Relaxed structures: Pmc21 AlInN2(010) [wurtzite (10-10)] on Fd-3m Si(100)

5 cells of AlInN2(010) on 6 of Si(100), with [201] along [01-3]; the film is strained by +4.5% and −4.0% in the plane and −0.2% along its normal. The learned potential PET-MAD placed the film on the substrate, for up to three pairs of terminations. DFT then relaxed up to 6 Å on each side of the interface, with the rest of the substrate held and the rest of the film rigid, and the same atoms of each slab alone.

The interface (40 Al, 12 H, 40 In, 80 N and 102 Si atoms), relaxed in r2SCAN+rVV10:
274
Lattice="3.8403 7.6806 0 -7.6806 7.6806 0 0 0 60.48" pbc="T T F"
H -1.918 5.5 7.424
H 1.923 5.5 7.424
H -5.758 9.34 7.424
H -1.918 9.34 7.424
H 1.923 9.34 7.424
H -1.918 13.18 7.424
H -1.926 3.691 8.574
H -5.766 7.531 8.574
H -1.926 7.531 8.574
H 1.915 7.531 8.574
H -5.766 11.371 8.574
H -1.926 11.371 8.574
Si -1.92 2.223 8.798
Si -5.761 6.063 8.798
Si -1.92 6.063 8.798
Si 1.92 6.063 8.798
Si -5.761 9.904 8.798
Si -1.92 9.904 8.798
Si -0.001 1.896 10.089
Si -3.842 5.736 10.089
Si -0.001 5.736 10.089
Si -3.842 9.576 10.089
Si -0.001 9.576 10.089
Si -3.842 13.416 10.089
Si 0 3.818 11.445
Si -3.84 7.658 11.445
Si 0 7.658 11.445
Si -3.84 11.499 11.445
Si 0 11.499 11.445
Si -3.84 15.339 11.445
Si -1.921 3.842 12.801
Si 1.92 3.842 12.801
Si -5.761 7.683 12.801
Si -1.921 7.683 12.801
Si 1.92 7.683 12.801
Si -1.921 11.523 12.801
Si -1.92 1.92 14.156
Si -5.76 5.76 14.156
Si -1.92 5.76 14.156
Si 1.92 5.76 14.156
Si -5.76 9.601 14.156
Si -1.92 9.601 14.156
Si 0 1.92 15.514
Si -3.84 5.76 15.514
Si 0 5.76 15.514
Si -3.84 9.601 15.514
Si 0 9.601 15.514
Si -3.84 13.441 15.514
Si 0 0 16.871
Si -3.84 3.84 16.871
Si 0 3.84 16.871
Si -3.84 7.681 16.871
Si 0 7.681 16.871
Si -3.84 11.521 16.871
Si -1.92 3.84 18.229
Si 1.92 3.84 18.229
Si -5.76 7.681 18.229
Si -1.92 7.681 18.229
Si 1.92 7.681 18.229
Si -1.92 11.521 18.229
Si -1.92 1.92 19.587
Si -5.76 5.76 19.587
Si -1.92 5.76 19.587
Si 1.92 5.76 19.587
Si -5.76 9.601 19.587
Si -1.92 9.601 19.587
Si 0 1.92 20.945
Si -3.84 5.76 20.945
Si 0 5.76 20.945
Si -3.84 9.601 20.945
Si 0 9.601 20.945
Si -3.84 13.441 20.945
Si 0 0 22.302
Si -3.84 3.84 22.302
Si 0 3.84 22.302
Si -3.84 7.681 22.302
Si 0 7.681 22.302
Si -3.84 11.521 22.302
Si -1.92 3.84 23.66
Si 1.92 3.84 23.66
Si -5.76 7.681 23.66
Si -1.92 7.681 23.66
Si 1.92 7.681 23.66
Si -1.92 11.521 23.66
Si -1.92 1.92 25.018
Si -5.76 5.76 25.018
Si -1.92 5.76 25.018
Si 1.92 5.76 25.018
Si -5.76 9.601 25.018
Si -1.92 9.601 25.018
Si -0.003 5.693 26.305
Si 0.008 9.728 26.318
Si -0.003 1.86 26.402
Si -3.841 5.817 26.433
Si -3.85 9.605 26.43
Si -3.835 13.39 26.386
Si 0.036 7.712 27.432
Si -0.122 3.809 27.716
Si -3.837 3.908 27.801
Si -7.562 7.583 27.779
Si -3.93 11.516 27.824
Si -3.854 7.727 27.886
Si 1.884 7.661 28.795
Si -1.725 7.734 28.895
Si 1.726 3.828 29.104
Si -1.964 11.637 29.105
Si -1.938 3.902 29.309
Si -5.749 7.667 29.419
Si 1.264 5.873 30.134
Si -1.376 9.663 30.1
Si -1.469 1.677 30.29
Si 0.92 2.019 30.454
Si -4.621 5.478 30.488
Si -1.232 6.059 30.469
N 1.877 8.87 31.892
In -2.873 9.268 32.04
N -1.649 6.596 32.127
In 0.284 10.299 32.116
In 2.763 5.656 32.156
In -5.74 7.343 32.225
N 0.843 2.292 32.255
In -0.354 4.14 32.316
N -4.805 5.351 32.291
N -3.925 11.466 32.509
Al -0.583 1.133 33.105
Al -3.037 5.647 33.095
Al -0.158 6.99 33.194
Al -5.224 10.375 33.238
Al -2.263 11.867 33.232
N -2.255 3.967 33.263
N -4.467 8.646 33.296
N -3.717 14.779 33.277
N 0.894 5.522 33.38
N -1.422 10.222 33.393
N -0.995 1.714 34.837
N -3.302 6.313 34.835
N -0.268 7.848 34.817
Al -1.882 3.352 34.994
Al -4.129 7.979 35.004
Al -1.095 9.516 35.022
N -5.637 10.924 34.973
N -2.528 12.509 34.968
Al -3.38 14.148 35.026
Al 1.229 4.906 35.083
N -5.867 7.621 35.846
N -0.541 4.526 35.856
N 2.562 6.1 35.863
In 1.584 8.031 35.912
N -2.811 9.127 35.868
N 0.268 10.65 35.871
In 0.815 1.856 35.969
In -4.517 4.94 35.954
In -1.496 6.47 35.958
In -3.759 11.091 35.954
In -0.323 4.171 37.989
In 2.749 5.707 37.989
In -5.699 7.243 37.989
In -2.627 8.779 37.989
In 0.445 10.315 37.989
N 0.644 2.229 38.089
N -4.732 5.302 38.089
N -1.66 6.838 38.089
N 1.412 8.374 38.089
N -3.964 11.446 38.089
Al -0.692 1.065 38.919
Al -2.996 5.673 38.919
Al 0.076 7.209 38.919
Al -5.3 10.282 38.919
Al -2.228 11.818 38.919
N -2.162 4.015 39.047
N 0.91 5.551 39.047
N -4.466 8.623 39.047
N -1.394 10.16 39.047
N -3.698 14.768 39.047
N -1.011 1.711 40.641
N -3.315 6.319 40.641
N -0.243 7.856 40.641
N -5.619 10.928 40.641
N -2.547 12.464 40.641
Al -1.845 3.369 40.77
Al 1.228 4.905 40.77
Al -4.149 7.978 40.77
Al -1.077 9.514 40.77
Al -3.381 14.122 40.77
N -0.508 4.533 41.6
N 2.565 6.069 41.6
N -5.884 7.605 41.6
N -2.812 9.142 41.6
N 0.26 10.678 41.6
In 0.829 1.866 41.7
In -4.547 4.938 41.7
In -1.475 6.475 41.7
In 1.597 8.011 41.7
In -3.779 11.083 41.7
In -0.323 4.171 43.739
In 2.749 5.707 43.739
In -5.699 7.243 43.739
In -2.627 8.779 43.739
In 0.445 10.315 43.739
N 0.644 2.229 43.839
N -4.732 5.302 43.839
N -1.66 6.838 43.839
N 1.412 8.374 43.839
N -3.964 11.446 43.839
Al -0.692 1.065 44.669
Al -2.996 5.673 44.669
Al 0.076 7.209 44.669
Al -5.3 10.282 44.669
Al -2.228 11.818 44.669
N -2.162 4.015 44.797
N 0.91 5.551 44.797
N -4.466 8.623 44.797
N -1.394 10.16 44.797
N -3.698 14.768 44.797
N -1.011 1.711 46.391
N -3.315 6.319 46.391
N -0.243 7.856 46.391
N -5.619 10.928 46.391
N -2.547 12.464 46.391
Al -1.845 3.369 46.52
Al 1.228 4.905 46.52
Al -4.149 7.978 46.52
Al -1.077 9.514 46.52
Al -3.381 14.122 46.52
In 0.829 1.866 47.45
N -0.508 4.533 47.35
In -4.547 4.938 47.45
N 2.565 6.069 47.35
In -1.475 6.475 47.45
N -5.884 7.605 47.35
In 1.597 8.011 47.45
N -2.812 9.142 47.35
N 0.26 10.678 47.35
In -3.779 11.083 47.45
In -0.329 4.178 49.486
In 2.743 5.714 49.486
In -5.705 7.25 49.486
In -2.633 8.786 49.486
In 0.439 10.322 49.486
N 0.644 2.237 49.58
N -4.733 5.309 49.58
N -1.661 6.846 49.58
N 1.412 8.382 49.58
N -3.965 11.454 49.58
Al -0.686 1.057 50.361
Al -2.99 5.665 50.361
Al 0.082 7.201 50.361
Al -5.295 10.274 50.361
Al -2.222 11.81 50.361
N -2.164 4.008 50.532
N 0.909 5.544 50.532
N -4.468 8.616 50.532
N -1.396 10.152 50.532
N -3.7 14.761 50.532
N -1.019 1.714 52.113
N -3.323 6.322 52.113
N -0.251 7.858 52.113
N -5.627 10.931 52.113
N -2.555 12.467 52.113
Al -1.847 3.38 52.314
Al 1.225 4.917 52.314
Al -4.152 7.989 52.314
Al -1.079 9.525 52.314
Al -3.384 14.133 52.314
In -4.494 4.821 52.987
In -1.421 6.357 52.987
In 1.651 7.894 52.987
In -6.798 9.43 52.987
In -3.726 10.966 52.987
N -0.496 4.517 53.062
N 2.576 6.053 53.062
N -5.873 7.589 53.062
N -2.8 9.125 53.062
N 0.272 10.662 53.062

The strained slab of Pmc21 AlInN2(010) [wurtzite (10-10)] alone (40 Al, 40 In and 80 N atoms), relaxed in r2SCAN+rVV10:
160
Lattice="3.8403 7.6806 0 -7.6806 7.6806 0 0 0 34.56" pbc="T T F"
N 0.647 2.236 6.939
N -4.729 5.307 6.939
N -1.657 6.844 6.939
N 1.415 8.38 6.939
N -3.961 11.452 6.939
In -0.276 4.081 6.998
In 2.797 5.617 6.998
In -5.652 7.153 6.998
In -2.58 8.69 6.998
In 0.492 10.226 6.998
Al -0.706 1.101 7.67
Al -3.01 5.71 7.67
Al 0.062 7.246 7.669
Al -5.314 10.318 7.67
Al -2.242 11.854 7.67
N -2.179 4.048 7.88
N 0.893 5.584 7.88
N -4.483 8.656 7.88
N -1.411 10.192 7.88
N -3.715 14.8 7.88
N -1.021 1.731 9.459
N -3.325 6.34 9.459
N -0.253 7.876 9.459
N -5.629 10.948 9.459
N -2.557 12.484 9.459
Al -1.849 3.388 9.626
Al 1.223 4.924 9.626
Al -4.153 7.996 9.626
Al -1.081 9.532 9.626
Al -3.385 14.141 9.626
N -0.517 4.564 10.416
N 2.556 6.1 10.416
N -5.893 7.636 10.416
N -2.821 9.172 10.416
N 0.252 10.708 10.416
In 0.814 1.901 10.499
In -4.562 4.973 10.499
In -1.49 6.51 10.499
In 1.582 8.046 10.499
In -3.794 11.118 10.499
In -0.331 4.194 12.55
In 2.741 5.731 12.55
In -5.707 7.267 12.55
In -2.635 8.803 12.55
In 0.437 10.339 12.55
N 0.636 2.253 12.65
N -4.74 5.325 12.65
N -1.668 6.862 12.65
N 1.404 8.398 12.65
N -3.972 11.47 12.65
Al -0.7 1.089 13.48
Al -3.004 5.697 13.48
Al 0.068 7.233 13.48
Al -5.308 10.305 13.48
Al -2.236 11.841 13.48
N -2.17 4.039 13.608
N 0.902 5.575 13.608
N -4.474 8.647 13.608
N -1.402 10.183 13.608
N -3.706 14.792 13.608
N -1.019 1.735 15.202
N -3.323 6.343 15.202
N -0.251 7.879 15.202
N -5.627 10.952 15.202
N -2.555 12.488 15.202
Al -1.853 3.393 15.331
Al 1.22 4.929 15.331
Al -4.157 8.001 15.331
Al -1.084 9.538 15.331
Al -3.389 14.146 15.331
N -0.515 4.557 16.161
N 2.557 6.093 16.161
N -5.892 7.629 16.161
N -2.82 9.165 16.161
N 0.253 10.701 16.161
In 0.821 1.89 16.261
In -4.555 4.962 16.261
In -1.483 6.498 16.261
In 1.589 8.034 16.261
In -3.787 11.107 16.261
In -0.331 4.194 18.3
In 2.741 5.731 18.3
In -5.707 7.267 18.3
In -2.635 8.803 18.3
In 0.437 10.339 18.3
N 0.636 2.253 18.4
N -4.74 5.325 18.4
N -1.668 6.862 18.4
N 1.404 8.398 18.4
N -3.972 11.47 18.4
Al -0.7 1.089 19.23
Al -3.004 5.697 19.23
Al 0.068 7.233 19.23
Al -5.308 10.305 19.23
Al -2.236 11.841 19.23
N -2.17 4.039 19.358
N 0.902 5.575 19.358
N -4.474 8.647 19.358
N -1.402 10.183 19.358
N -3.706 14.792 19.358
N -1.019 1.735 20.952
N -3.323 6.343 20.952
N -0.251 7.879 20.952
N -5.627 10.952 20.952
N -2.555 12.488 20.952
Al -1.853 3.393 21.081
Al 1.22 4.929 21.081
Al -4.157 8.001 21.081
Al -1.084 9.538 21.081
Al -3.389 14.146 21.081
N -0.515 4.557 21.911
N 2.557 6.093 21.911
N -5.892 7.629 21.911
N -2.82 9.165 21.911
N 0.253 10.701 21.911
In 0.821 1.89 22.011
In -4.555 4.962 22.011
In -1.483 6.498 22.011
In 1.589 8.034 22.011
In -3.787 11.107 22.011
In -0.337 4.201 24.047
In 2.735 5.738 24.047
In -5.713 7.274 24.047
In -2.641 8.81 24.047
In 0.431 10.346 24.047
N 0.636 2.261 24.141
N -4.741 5.333 24.141
N -1.669 6.869 24.141
N 1.404 8.405 24.141
N -3.973 11.478 24.141
Al -0.694 1.081 24.922
Al -2.998 5.689 24.922
Al 0.074 7.225 24.922
Al -5.302 10.297 24.922
Al -2.23 11.834 24.922
N -2.171 4.032 25.093
N 0.901 5.568 25.093
N -4.476 8.64 25.093
N -1.403 10.176 25.093
N -3.708 14.785 25.093
N -1.026 1.738 26.674
N -3.331 6.346 26.674
N -0.259 7.882 26.674
N -5.635 10.954 26.674
N -2.563 12.49 26.674
Al -1.855 3.404 26.875
Al 1.217 4.94 26.875
Al -4.16 8.012 26.875
Al -1.087 9.549 26.875
Al -3.392 14.157 26.875
In 0.875 1.773 27.548
In -4.502 4.845 27.548
In -1.429 6.381 27.548
In 1.643 7.917 27.548
In -3.733 10.989 27.548
N -0.504 4.541 27.623
N 2.568 6.077 27.623
N -5.88 7.613 27.623
N -2.808 9.149 27.623
N 0.264 10.685 27.623
